Relaxed structures from a DFT study of an O vacancy near the interface of amorphous Al2O3 on amorphous In3GaZn2O8

They can include metastable forms and reference structures, such as a clean host or a free molecule. Learned potentials proposed many of the starting structures, and made any amorphous part.

A reaction's end (Al52Ga10HIn30O157Zn20, charge +1), relaxed in r2SCAN:
270
Lattice="11 0 0 0 11 0 0 0 26.1985" pbc="T T T"
O 7.547 9.498 0.239
O 0.342 10.056 0.207
In 8.308 3.635 0.381
In 2.603 3.722 0.642
O 5.58 7.175 0.676
Zn 3.615 0.32 0.77
Zn 6.933 0.254 0.84
In 9.422 9.179 1.022
O 5.957 3.203 1.148
Ga 5.742 5.272 1.067
In 3.484 7.449 1.096
O 1.308 7.694 1.152
O 9.161 5.354 1.285
O 3.853 5.228 1.411
In 0.154 5.933 1.373
Zn 0.085 2.392 1.597
O 9.21 2.337 1.69
O 3.266 9.662 1.736
O 3.289 2.014 1.917
Zn 1.342 9.688 1.948
O 1.052 3.977 2.247
H 9.604 7.889 2.322
O 5.827 0.103 2.443
O 0.856 0.775 2.56
O 8.833 10.561 2.573
In 5.338 2.126 2.784
O 6.445 5.562 2.818
Zn 8.41 5.534 3.052
O 3.903 7.268 3.169
Zn 4.152 5.18 3.418
Ga 10.335 0.067 3.497
Ga 2.338 1.525 3.478
Zn 8.882 2.591 3.544
O 0.469 6.506 3.531
O 0.251 9.419 3.642
In 4.243 9.445 3.588
O 7.143 1.944 3.955
Ga 10.194 7.782 4.076
O 4.698 3.505 4.21
O 9.493 4.301 4.173
In 7.235 10.687 4.179
O 3.493 0.333 4.306
In 0.652 4.415 4.308
Zn 2.266 7.102 4.255
O 6.104 8.925 4.262
O 8.542 7.023 4.459
In 6.373 6.884 4.57
O 10.041 1.404 4.66
O 2.631 5.277 4.782
O 1.752 2.575 4.873
O 2.875 8.686 5.231
Zn 1.14 9.481 5.433
In 6.281 2.887 5.626
O 8.784 10.088 5.625
O 6.944 5.008 5.705
O 10.761 8.061 5.874
O 6.314 0.477 5.999
Zn 4.293 0.508 6.057
In 3.091 3.912 6.224
In 9.042 4.731 6.208
O 5.096 6.86 6.239
O 0.208 4.849 6.336
In 9.18 0.961 6.54
Zn 1.109 1.622 6.504
O 4.483 2.385 6.609
O 8.056 2.855 6.785
O 0.959 10.687 6.883
In 8.915 8.434 6.979
Zn 0.389 6.579 7.054
In 3.874 8.229 7.113
Zn 5.872 5.452 7.307
O 10.533 2.21 7.408
O 9.295 6.378 7.58
O 4.258 10.275 7.598
O 2.103 2.793 7.745
O 1.76 7.778 7.854
O 7.109 8.682 7.964
In 6.415 10.73 7.998
O 4.15 4.709 8.06
Ga 0.911 9.477 8.248
O 8.369 0.484 8.432
In 3.981 2.521 8.698
O 10.161 9.066 8.774
O 5.931 1.676 8.92
In 7.748 2.747 8.892
O 6.804 4.798 8.917
In 0.36 3.017 9.106
O 4.348 8.004 9.222
Zn 8.604 5.589 9.251
O 9.412 3.846 9.717
Zn 2.264 7.492 9.811
In 6.536 8.138 9.914
O 1.796 9.629 9.856
In 3.944 10.08 9.864
O 3.265 1.045 9.993
In 4.787 5.2 10.04
O 6.073 10.181 10.171
In 9.212 0.083 10.278
O 10.861 1.281 10.272
O 1.813 3.743 10.392
O 8.486 7.185 10.397
Ga 10.144 8.026 10.363
O 0.515 6.879 10.609
Zn 1.503 0.433 10.66
O 4.606 3.242 10.705
Zn 5.903 1.61 10.922
O 7.92 1.683 10.907
O 3.186 6.307 11.054
O 5.995 6.477 11.147
O 9.842 9.497 11.524
Ga 2.98 2.77 11.572
In 9.181 2.984 11.898
In 1.412 5.311 11.857
O 3.731 9.521 11.996
Zn 7.845 6.407 12.153
O 2.082 1.309 12.304
In 4.477 7.459 12.307
O 10.826 4 12.438
O 7.926 4.556 12.613
O 5.288 1.218 12.689
O 6.243 8.555 12.674
O 2.897 4.098 12.848
Zn 5.505 10.331 12.801
O 9.998 1.374 13.257
Ga 9.919 8.962 13.315
O 8.698 7.566 13.497
Ga 0.815 1.441 13.588
In 2.453 9.471 13.635
O 0.623 8.377 13.715
O 0.902 5.666 14.024
O 3.386 7.533 14.005
Ga 5.886 2.05 14.191
O 5.668 3.894 14.249
Al 10.947 4.228 14.167
Al 7.506 4.225 14.296
O 7.704 2.417 14.429
Zn 3.833 4.482 14.381
In 7.126 8.508 14.583
O 1.306 10.955 14.559
O 0.914 2.874 14.729
O 6.348 10.459 14.662
O 9.404 9.928 14.824
Al 0.748 7.1 14.947
O 9.43 4.495 15.045
In 9.139 1.08 15.2
O 7.268 5.718 15.355
O 3.067 9.404 15.706
O 5.246 1.582 15.918
O 4.04 5.784 15.899
O 10.204 7.266 15.854
Al 3.634 7.653 15.851
O 5.611 7.7 15.938
Al 8.96 5.987 15.955
O 1.915 6.909 16.223
Al 6.14 0.072 16.281
O 3.003 3.54 16.267
Al 9.761 8.969 16.317
Al 1.819 10.54 16.253
Al 5.756 5.874 16.395
Al 1.221 2.652 16.491
O 8.074 8.469 16.623
O 10.379 2.069 16.683
Al 2.366 5.21 16.683
O 7.824 0.408 16.781
O 2.061 1.156 16.865
Al 4.538 2.886 16.94
O 0.288 9.737 16.925
O 0.639 4.332 17.018
O 5.729 4.201 17.218
Al 9.769 3.6 17.376
O 5.495 9.867 17.395
O 8.881 5.187 17.537
Al 6.529 8.295 17.491
O 8.03 2.907 17.816
O 3.853 7.776 17.862
O 6.604 6.435 17.968
Al 7.255 4.479 18.113
O 2.591 10.282 18.216
Al 7.912 1.25 18.331
Al 4.084 9.429 18.346
O 4.206 2.059 18.442
O 2.54 5.323 18.436
Al 2.546 1.159 18.696
Al 0.83 9.643 18.66
O 1.424 2.595 18.79
Al 2.699 6.984 18.936
Al 1.1 4.394 19.071
O 6.465 0.643 19.167
O 10.192 3.517 19.171
O 1.319 8.026 19.152
O 6.816 8.586 19.249
O 10.139 9.12 19.255
O 9.318 0.91 19.36
O 0.78 0.229 19.55
Al 10.879 1.877 19.524
O 0.034 5.777 19.454
Al 7.204 6.852 19.689
O 7.483 4.785 19.868
Al 10.654 7.469 19.897
Al 5.073 1.599 19.956
Al 9.421 5.064 19.951
O 8.915 6.843 20.034
O 4.526 9.416 20.144
Al 6.372 10.05 20.282
Al 9.466 10.378 20.252
O 3.351 0.934 20.398
O 3.419 6.819 20.538
O 1.845 4.332 20.881
O 5.925 6.452 20.881
O 5.908 2.9 20.953
O 7.961 10.247 21.075
O 0.437 1.923 21.265
Al 6.131 4.7 21.318
Al 4.805 7.818 21.289
Al 0.945 0.211 21.44
O 5.576 0.435 21.401
Al 3.793 10.544 21.476
O 9.812 4.647 21.63
Al 2.933 5.528 21.63
O 0.144 7.472 21.609
O 2.085 9.861 21.556
O 10.407 10.424 21.725
O 6.133 8.841 21.988
Al 1.377 3.115 22.065
O 4.353 4.614 22.212
Al 6.491 1.775 22.278
Al 1.692 8.173 22.382
Al 0.089 5.787 22.497
O 3.605 8.263 22.596
Al 7.545 9.582 22.649
O 8.159 2.297 22.761
O 7.165 4.873 22.841
O 1.864 6.317 22.792
O 2.756 2.426 23.008
Al 8.817 4.125 23.011
O 0.626 4.056 23.304
O 3.976 10.927 23.294
O 0.992 0.429 23.443
Al 10.445 10.005 23.415
Al 4.133 3.426 23.514
O 8.968 8.916 23.458
O 7.045 0.065 23.628
O 5.582 2.412 23.691
O 9.796 5.941 23.726
Al 2.637 0.865 23.876
O 0.73 8.812 23.862
Al 6.532 5.775 24.249
O 4.965 6.412 24.155
Al 4.108 7.888 24.222
Al 8.4 1.333 24.264
Al 9.216 7.404 24.402
Al 5.39 10.783 24.358
O 9.803 0.292 24.583
O 9.343 3.51 24.671
O 7.522 7.142 24.84
O 5.338 9.087 24.842
Al 0.096 3.809 24.93
Al 0.521 0.588 25.341
O 4.011 3.392 25.299
O 2.781 8.028 25.356
O 2.344 0.595 25.554
Al 5.688 2.579 25.604
O 6.622 4.644 25.613
Al 0.99 8.38 25.615
O 7.46 1.812 25.694
O 5.182 0.76 25.832
O 0.458 2.304 25.843
O 10.23 7.754 25.799
Al 6.518 8.217 25.846
O 1.027 4.916 25.936

A reaction's end (Al52Ga10HIn30O157Zn20, charge +1), relaxed in r2SCAN:
270
Lattice="11 0 0 0 11 0 0 0 26.1985" pbc="T T T"
In 8.374 3.607 0.31
O 7.529 9.284 0.449
In 2.608 3.566 0.474
O 5.545 7.04 0.624
Zn 3.727 0.388 0.704
Zn 7.114 0.155 0.901
Ga 5.684 5.152 1.021
O 6.008 3.146 1.118
In 3.476 7.403 1.085
O 9.246 5.357 1.238
O 1.343 7.738 1.201
O 3.799 5.122 1.377
In 0.283 5.915 1.408
Zn 0.053 2.547 1.484
In 9.117 8.59 1.607
O 3.414 9.693 1.636
O 9.19 2.331 1.706
Zn 1.552 10.158 1.679
O 3.349 2.02 1.911
O 1.085 3.997 2.279
O 5.887 0.086 2.438
O 0.87 0.962 2.459
O 8.821 10.544 2.579
In 5.393 2.098 2.761
O 6.423 5.468 2.755
Zn 8.334 5.36 2.954
H 0.386 8.765 3.1
O 3.91 7.209 3.168
Ga 10.362 0.18 3.295
Zn 3.952 4.991 3.331
Ga 2.379 1.62 3.469
O 0.619 9.645 3.451
Zn 8.861 2.527 3.567
O 0.414 6.503 3.562
In 4.226 9.432 3.558
O 7.137 1.906 4.004
O 9.446 4.248 4.129
Ga 9.874 7.52 4.061
O 4.606 3.394 4.185
O 6.099 8.843 4.177
In 7.193 10.647 4.204
O 3.425 0.305 4.271
In 0.584 4.374 4.332
Zn 2.258 7.072 4.254
In 6.156 6.762 4.486
O 10.074 1.333 4.641
O 8.353 6.689 4.644
O 2.574 5.247 4.786
O 1.721 2.572 4.897
O 2.855 8.659 5.215
Zn 1.088 9.398 5.417
In 6.204 2.791 5.667
O 6.716 4.889 5.699
O 10.61 8.084 5.715
O 8.659 10.089 5.687
O 6.186 0.443 5.981
Zn 4.167 0.479 6.047
In 8.85 4.859 6.098
In 3.054 3.913 6.244
O 0.042 4.872 6.311
O 5.046 6.879 6.266
In 9.143 0.967 6.514
Zn 1.096 1.58 6.51
O 4.388 2.35 6.627
O 8.052 2.86 6.756
O 0.967 10.637 6.837
Zn 0.268 6.609 7.003
In 8.813 8.476 7.026
In 3.818 8.242 7.126
Zn 5.788 5.452 7.327
O 10.537 2.043 7.493
O 9.208 6.438 7.563
O 4.169 10.287 7.615
O 2.035 2.822 7.743
O 1.657 7.782 7.81
O 7.021 8.708 8.043
In 6.33 10.751 8.002
O 4.087 4.708 8.092
Ga 0.867 9.491 8.244
O 8.298 0.478 8.405
In 3.916 2.534 8.717
O 10.108 9.098 8.771
O 5.887 1.707 8.892
In 7.725 2.756 8.863
O 6.766 4.802 8.914
In 0.322 3.035 9.105
Zn 8.558 5.609 9.234
O 4.242 8.033 9.246
O 9.386 3.871 9.682
Zn 2.239 7.477 9.787
O 1.714 9.657 9.862
In 3.859 10.102 9.881
O 3.18 1.068 10.003
In 6.496 8.197 10.01
In 4.78 5.179 10.069
In 9.184 0.081 10.225
O 5.982 10.242 10.198
O 10.777 1.353 10.367
O 1.806 3.722 10.389
O 8.463 7.199 10.398
Ga 10.124 8.035 10.362
O 0.498 6.883 10.585
Zn 1.415 0.455 10.681
O 4.588 3.223 10.718
Zn 5.893 1.597 10.908
O 7.894 1.683 10.876
O 3.168 6.296 11.057
O 5.969 6.481 11.159
O 9.823 9.514 11.51
Ga 2.962 2.738 11.582
In 1.409 5.299 11.84
In 9.197 2.952 11.858
O 3.687 9.528 12.006
Zn 7.856 6.375 12.138
O 2.057 1.282 12.33
In 4.44 7.469 12.306
O 10.823 3.997 12.406
O 7.91 4.524 12.567
O 6.22 8.584 12.623
O 5.258 1.235 12.688
Zn 5.473 10.352 12.793
O 2.878 4.073 12.853
O 9.981 1.395 13.284
Ga 9.904 8.976 13.303
O 8.676 7.58 13.468
Ga 0.796 1.442 13.616
O 0.607 8.382 13.704
In 2.428 9.491 13.652
O 0.896 5.667 14.001
O 3.371 7.545 14.013
Al 10.936 4.229 14.132
Ga 5.867 2.069 14.185
O 5.663 3.912 14.233
Al 7.514 4.226 14.267
O 7.681 2.42 14.443
Zn 3.827 4.49 14.37
In 7.107 8.506 14.556
O 1.274 10.959 14.594
O 0.897 2.89 14.741
O 6.335 10.454 14.653
O 9.404 9.938 14.816
Al 0.744 7.097 14.929
O 9.408 4.522 14.958
In 9.123 1.094 15.214
O 7.261 5.723 15.33
O 3.043 9.408 15.718
O 10.195 7.263 15.832
O 5.235 1.585 15.912
O 4.038 5.782 15.898
Al 8.96 5.971 15.922
Al 3.626 7.657 15.855
O 5.607 7.701 15.926
O 1.904 6.899 16.214
Al 6.137 0.077 16.27
O 2.993 3.536 16.278
Al 9.757 8.968 16.3
Al 1.797 10.539 16.281
Al 5.761 5.869 16.382
Al 1.205 2.654 16.5
O 8.068 8.482 16.602
O 10.367 2.08 16.703
Al 2.367 5.208 16.683
O 7.816 0.413 16.791
O 2.035 1.157 16.893
Al 4.533 2.882 16.945
O 0.266 9.734 16.96
O 0.632 4.323 17.067
O 5.734 4.195 17.218
O 5.489 9.874 17.385
Al 9.773 3.584 17.455
O 8.882 5.161 17.496
Al 6.529 8.305 17.471
O 3.853 7.79 17.844
O 8.035 2.891 17.865
O 6.62 6.434 17.952
Al 7.268 4.474 18.108
O 2.583 10.281 18.235
Al 7.924 1.228 18.357
O 4.202 2.037 18.443
O 2.55 5.334 18.432
Al 4.089 9.44 18.351
Al 2.534 1.151 18.723
Al 0.827 9.648 18.699
O 1.42 2.592 18.828
Al 2.709 6.995 18.922
Al 1.123 4.399 19.086
O 6.479 0.614 19.189
O 1.322 8.018 19.155
O 6.838 8.594 19.226
O 10.181 3.52 19.253
O 10.163 9.127 19.327
O 9.329 0.913 19.404
O 0.046 5.766 19.51
O 0.786 0.229 19.611
Al 10.893 1.878 19.584
Al 7.23 6.87 19.661
Al 5.071 1.565 19.946
O 7.514 4.78 19.867
Al 10.677 7.469 19.932
Al 9.437 5.081 20.033
O 8.932 6.852 20.041
O 4.546 9.411 20.143
Al 6.404 10.027 20.298
Al 9.518 10.396 20.318
O 3.371 0.906 20.418
O 3.456 6.839 20.506
O 1.904 4.334 20.849
O 5.955 6.457 20.84
O 5.93 2.881 20.907
O 7.998 10.215 21.103
O 0.458 1.947 21.314
Al 6.141 4.706 21.259
Al 4.832 7.811 21.268
O 5.593 0.402 21.42
Al 0.981 0.233 21.539
Al 3.803 10.503 21.512
Al 2.982 5.538 21.58
O 0.168 7.468 21.644
O 2.093 9.848 21.575
O 9.757 4.762 21.766
O 10.437 10.445 21.814
O 6.17 8.806 21.96
Al 1.459 3.136 22.055
O 4.425 4.648 22.132
Al 6.484 1.757 22.218
Al 1.729 8.184 22.406
Al 0.177 5.83 22.576
O 3.664 8.298 22.591
O 8.181 2.154 22.711
Al 7.59 9.481 22.65
O 7.165 4.801 22.793
O 1.969 6.346 22.763
O 2.896 2.516 22.93
Al 8.719 3.899 22.903
O 0.716 4.104 23.26
O 4.013 10.928 23.345
O 1.173 0.528 23.453
Al 4.256 3.502 23.471
O 8.99 8.809 23.487
Al 10.43 9.902 23.471
O 5.659 2.406 23.648
O 7.097 10.926 23.672
Al 2.788 1.035 23.893
O 0.752 8.786 23.88
O 10.293 6.064 24.094
O 5.05 6.388 24.092
Al 8.387 1.153 24.224
Al 6.603 5.714 24.229
Al 4.135 7.833 24.213
Al 5.439 10.701 24.373
O 9.88 0.282 24.512
O 9.283 3.705 24.571
Al 9.335 7.409 24.593
Al 0.013 4.149 24.84
O 5.393 9.009 24.845
O 7.616 7.035 24.886
Al 0.589 0.777 25.224
O 4.151 3.464 25.241
O 2.81 7.998 25.347
O 2.46 1.161 25.591
Al 5.784 2.561 25.557
O 6.648 4.555 25.569
O 7.557 1.758 25.659
O 0.277 2.479 25.733
Al 1.019 8.489 25.677
O 5.284 0.739 25.798
Al 6.531 8.099 25.859
O 1.142 4.948 25.951
O 10.199 8.003 26.006
O 0.736 10.233 26.173

A reaction's end (Al52Ga10HIn30O157Zn20, charge +1), relaxed in HSE06:
270
Lattice="11 0 0 0 11 0 0 0 26.1985" pbc="T T T"
O 7.547 9.483 0.237
O 0.333 10.044 0.203
In 8.316 3.631 0.365
In 2.628 3.72 0.655
O 5.567 7.187 0.659
Zn 6.921 0.234 0.83
Zn 3.608 0.315 0.763
In 9.413 9.156 1.016
O 5.963 3.197 1.131
Ga 5.748 5.29 1.06
In 3.479 7.449 1.085
O 1.302 7.664 1.127
O 9.185 5.336 1.276
O 3.865 5.225 1.406
In 0.17 5.902 1.374
Zn 0.091 2.376 1.585
O 9.214 2.355 1.686
O 3.259 9.655 1.742
O 3.293 2.006 1.923
Zn 1.333 9.673 1.938
O 1.062 3.964 2.252
H 9.638 7.865 2.28
O 5.837 0.117 2.442
O 0.857 0.768 2.574
O 8.839 10.534 2.582
In 5.363 2.127 2.766
O 6.442 5.581 2.811
Zn 8.419 5.531 3.033
O 3.887 7.263 3.147
Zn 4.165 5.162 3.415
Ga 10.336 0.052 3.497
Ga 2.348 1.509 3.484
Zn 8.888 2.573 3.543
O 0.473 6.488 3.527
O 0.251 9.405 3.642
In 4.225 9.423 3.591
O 7.146 1.933 3.964
Ga 10.209 7.77 4.073
O 4.722 3.479 4.192
O 9.493 4.292 4.17
O 6.094 8.93 4.237
In 7.234 10.681 4.184
O 3.48 0.301 4.317
In 0.653 4.398 4.307
Zn 2.276 7.066 4.253
O 8.543 7.036 4.404
In 6.398 6.899 4.563
O 10.029 1.376 4.668
O 2.642 5.242 4.79
O 1.755 2.56 4.877
O 2.877 8.651 5.232
Zn 1.149 9.461 5.434
In 6.286 2.885 5.616
O 6.949 5.001 5.692
O 8.77 10.094 5.652
O 10.75 8.055 5.87
O 6.337 0.48 6.015
Zn 4.321 0.5 6.053
In 3.079 3.888 6.236
In 9.037 4.726 6.192
O 5.13 6.881 6.228
O 0.193 4.846 6.317
In 9.155 0.97 6.547
Zn 1.107 1.605 6.518
O 4.492 2.387 6.607
O 8.05 2.862 6.795
O 1.001 10.664 6.886
In 8.932 8.448 6.993
Zn 0.37 6.573 7.051
In 3.881 8.218 7.101
Zn 5.872 5.447 7.291
O 10.53 2.187 7.415
O 9.277 6.371 7.558
O 4.293 10.249 7.585
O 2.104 2.787 7.759
O 1.76 7.765 7.847
O 7.131 8.691 7.957
In 6.426 10.73 8.01
O 4.152 4.7 8.05
Ga 0.922 9.466 8.251
O 8.369 0.49 8.455
In 3.987 2.504 8.693
O 10.177 9.045 8.766
O 5.94 1.682 8.941
In 7.741 2.758 8.896
O 6.795 4.801 8.915
In 0.341 2.998 9.111
Zn 8.598 5.59 9.241
O 4.354 7.983 9.193
O 9.402 3.839 9.717
Zn 2.234 7.493 9.808
In 3.956 10.049 9.848
In 6.523 8.113 9.865
O 1.813 9.613 9.85
O 3.3 1.003 9.952
In 4.758 5.215 10.02
O 10.896 1.244 10.24
O 6.068 10.137 10.164
In 9.215 0.125 10.303
O 1.756 3.784 10.395
O 8.47 7.185 10.395
Ga 10.116 8.045 10.369
O 0.487 6.904 10.635
Zn 1.552 0.438 10.652
O 4.554 3.261 10.692
Zn 5.882 1.64 10.934
O 7.927 1.712 10.923
O 3.166 6.318 11.044
O 5.961 6.494 11.122
O 9.809 9.513 11.527
Ga 2.932 2.856 11.576
In 9.149 3.02 11.933
In 1.367 5.348 11.864
O 3.716 9.518 12.007
Zn 7.806 6.448 12.168
O 2.08 1.373 12.283
In 4.451 7.459 12.299
O 10.807 4.005 12.453
O 7.911 4.59 12.643
O 5.33 1.206 12.701
O 6.202 8.517 12.732
O 2.879 4.17 12.85
Zn 5.498 10.314 12.813
O 10.01 1.402 13.276
Ga 9.905 8.982 13.325
O 8.675 7.605 13.511
Ga 0.831 1.461 13.59
O 0.607 8.396 13.739
In 2.452 9.445 13.653
O 0.853 5.693 14.01
O 3.385 7.525 14.011
Ga 5.9 2.038 14.208
Al 10.941 4.234 14.18
O 5.662 3.879 14.267
Al 7.491 4.23 14.316
O 7.711 2.426 14.431
Zn 3.831 4.473 14.397
O 1.353 10.973 14.543
In 7.106 8.511 14.61
O 0.927 2.892 14.736
O 6.35 10.462 14.681
O 9.419 9.957 14.835
Al 0.731 7.108 14.959
O 9.432 4.496 15.072
In 9.145 1.099 15.206
O 7.267 5.711 15.382
O 3.057 9.391 15.715
O 5.257 1.583 15.933
O 4.041 5.785 15.919
O 10.188 7.274 15.866
Al 3.625 7.643 15.859
Al 8.96 5.984 15.973
O 5.609 7.694 15.959
O 1.908 6.892 16.219
Al 1.822 10.545 16.25
Al 6.151 0.074 16.298
O 3.013 3.542 16.274
Al 9.756 8.983 16.316
Al 5.753 5.875 16.417
Al 1.221 2.656 16.501
O 8.067 8.493 16.626
O 10.38 2.082 16.678
Al 2.371 5.207 16.7
O 7.83 0.429 16.785
O 2.057 1.159 16.868
Al 4.546 2.888 16.95
O 0.29 9.741 16.921
O 0.648 4.334 17.028
O 5.733 4.203 17.235
Al 9.775 3.607 17.382
O 5.498 9.867 17.403
Al 6.529 8.295 17.501
O 8.891 5.192 17.556
O 8.04 2.918 17.827
O 3.843 7.776 17.866
O 6.613 6.435 17.978
Al 7.262 4.487 18.122
O 2.592 10.288 18.213
Al 7.918 1.261 18.336
Al 4.08 9.429 18.342
O 4.207 2.059 18.446
O 2.537 5.326 18.449
Al 2.549 1.16 18.696
Al 0.832 9.646 18.655
O 1.427 2.595 18.789
Al 2.694 6.986 18.944
Al 1.096 4.394 19.076
O 6.47 0.65 19.166
O 10.205 3.522 19.174
O 1.319 8.031 19.153
O 10.143 9.123 19.25
O 6.808 8.579 19.256
O 9.327 0.916 19.356
O 0.782 0.228 19.549
Al 10.887 1.879 19.526
O 0.037 5.782 19.458
Al 7.207 6.848 19.698
O 7.484 4.794 19.875
Al 9.425 5.072 19.948
Al 10.656 7.473 19.897
Al 5.076 1.599 19.957
O 8.919 6.846 20.032
O 4.523 9.421 20.139
Al 9.475 10.384 20.244
Al 6.37 10.051 20.28
O 3.356 0.933 20.393
O 3.424 6.818 20.54
O 1.845 4.335 20.887
O 5.928 6.453 20.892
O 5.907 2.906 20.955
O 7.966 10.249 21.058
O 0.45 1.922 21.262
Al 6.133 4.703 21.328
Al 4.807 7.823 21.284
Al 0.949 0.21 21.439
O 5.582 0.443 21.396
Al 3.794 10.546 21.468
O 9.814 4.647 21.624
Al 2.935 5.529 21.633
O 0.149 7.473 21.605
O 2.089 9.863 21.555
O 10.409 10.426 21.717
O 6.131 8.857 21.97
Al 1.377 3.119 22.067
O 4.35 4.612 22.222
Al 6.495 1.785 22.276
Al 1.694 8.173 22.377
Al 0.088 5.787 22.486
O 3.606 8.26 22.591
Al 7.546 9.591 22.631
O 8.157 2.306 22.766
O 7.164 4.874 22.85
O 1.86 6.319 22.786
O 2.751 2.43 23.016
Al 8.828 4.15 23.021
O 0.621 4.058 23.302
O 3.975 10.934 23.28
O 0.991 0.427 23.433
O 8.964 8.916 23.432
Al 10.442 9.997 23.402
Al 4.134 3.419 23.518
O 7.047 0.064 23.616
O 5.58 2.402 23.691
O 9.78 5.945 23.699
Al 2.633 0.861 23.868
O 0.731 8.814 23.852
O 4.969 6.422 24.155
Al 4.106 7.892 24.218
Al 8.396 1.325 24.252
Al 6.532 5.781 24.252
Al 5.391 10.79 24.337
Al 9.211 7.409 24.379
O 9.8 0.283 24.564
O 9.353 3.525 24.674
O 7.52 7.154 24.821
O 5.336 9.095 24.825
Al 0.108 3.782 24.929
Al 0.519 0.567 25.325
O 4.019 3.381 25.301
O 2.78 8.029 25.352
O 2.34 0.576 25.541
Al 5.689 2.558 25.602
O 6.641 4.674 25.631
Al 0.981 8.374 25.606
O 7.463 1.811 25.681
O 5.184 0.747 25.823
O 0.445 2.274 25.831
O 10.222 7.766 25.768
Al 6.511 8.219 25.826
O 1.042 4.871 25.948
